Relaxed structures from a DFT study of the aqueous oxidation of the Ge-Ge bond of Ge(GeH3)3-GeH3 (a cluster model of germanium) by peracetic acid; 3 further explicit waters, one-step oxidation

They can include metastable forms and fragments. Learned potentials proposed many of the starting structures.

The reactants' complex (2 C, 5 Ge, 22 H and 6 O atoms, singlet), relaxed in B3LYP-D4 in a continuum of water:
35
pbc="F F F"
Ge -0.235 -1.124 2.629
Ge 1.666 -0.007 1.583
Ge 2.745 1.368 3.29
Ge 1.017 1.488 -0.229
Ge 3.294 -1.659 0.81
O -3.004 -0.959 -1.002
O -1.754 -1.597 -0.729
C -0.945 -1.674 -1.805
C 0.312 -2.413 -1.464
O -1.224 -1.213 -2.895
O -2.777 1.23 0.384
O -2.552 1.15 -3.635
O -2.27 2.985 -1.616
H 0.112 -1.465 4.096
H -0.59 -2.441 1.91
H -1.487 -0.222 2.644
H 3.215 0.497 4.476
H 3.981 2.095 2.716
H 1.778 2.44 3.841
H 0.224 2.689 0.331
H 2.287 2.04 -0.915
H 0.155 0.805 -1.305
H 2.726 -3.091 0.904
H 3.695 -1.4 -0.659
H 4.576 -1.599 1.669
H -2.19 0.294 -3.321
H 0.366 -2.662 -0.398
H 1.168 -1.784 -1.747
H 0.345 -3.333 -2.067
H -2.014 1.16 0.979
H -2.915 -0.109 -0.446
H -2.338 2.353 -2.375
H -3.497 0.985 -3.776
H -1.337 3.25 -1.592
H -2.535 1.924 -0.287

The products' complex (2 C, 5 Ge, 22 H and 6 O atoms, singlet), relaxed in B3LYP-D4 in a continuum of water:
35
pbc="F F F"
Ge -1.175 -1.444 1.213
Ge -0.532 -1.308 -1.142
Ge -0.751 -3.486 -2.242
Ge -1.64 0.476 -2.408
Ge 2.394 -0.992 -2.555
O 1.266 -0.851 -1.126
O -0.262 2.294 2.806
C -1.164 2.339 1.967
C -2.606 2.544 2.33
O -0.959 2.187 0.677
O 1.45 1.672 -0.095
O 2.241 1.191 2.511
O 2.56 -1.384 1.284
H -0.944 -2.878 1.735
H -0.376 -0.467 2.086
H -2.678 -1.119 1.336
H -2.228 -3.927 -2.162
H 0.121 -4.547 -1.541
H -0.342 -3.41 -3.727
H -0.738 1.724 -2.453
H -2.985 0.852 -1.753
H -1.919 0.021 -3.856
H 3.65 -0.226 -2.12
H 2.657 -2.489 -2.783
H 1.689 -0.347 -3.76
H 0.018 1.993 0.428
H -2.701 2.875 3.371
H -3.077 3.266 1.647
H -3.129 1.581 2.206
H 1.398 0.769 -0.498
H 1.942 1.537 0.744
H 2.896 1.712 2.999
H 1.365 1.606 2.695
H 2.462 -0.535 1.759
H 2.099 -1.233 0.429

A reactant or product on its own (5 Ge, 12 H and 1 O atoms, singlet), relaxed in B3LYP-D4 in a continuum of water:
18
pbc="F F F"
Ge 2.387 -1.507 -0.501
O 1.353 -0.585 0.665
Ge -0.249 0.225 0.286
Ge -0.897 1.212 2.424
Ge -1.813 -1.51 -0.451
Ge 0.155 1.908 -1.448
H 3.63 -1.904 0.311
H 1.597 -2.738 -0.983
H 2.737 -0.577 -1.678
H -2.254 1.93 2.282
H 0.157 2.238 2.891
H -1.028 0.118 3.505
H -3.243 -0.932 -0.512
H -1.806 -2.697 0.536
H -1.444 -2.039 -1.852
H -1.063 2.85 -1.552
H 0.382 1.256 -2.827
H 1.399 2.751 -1.096
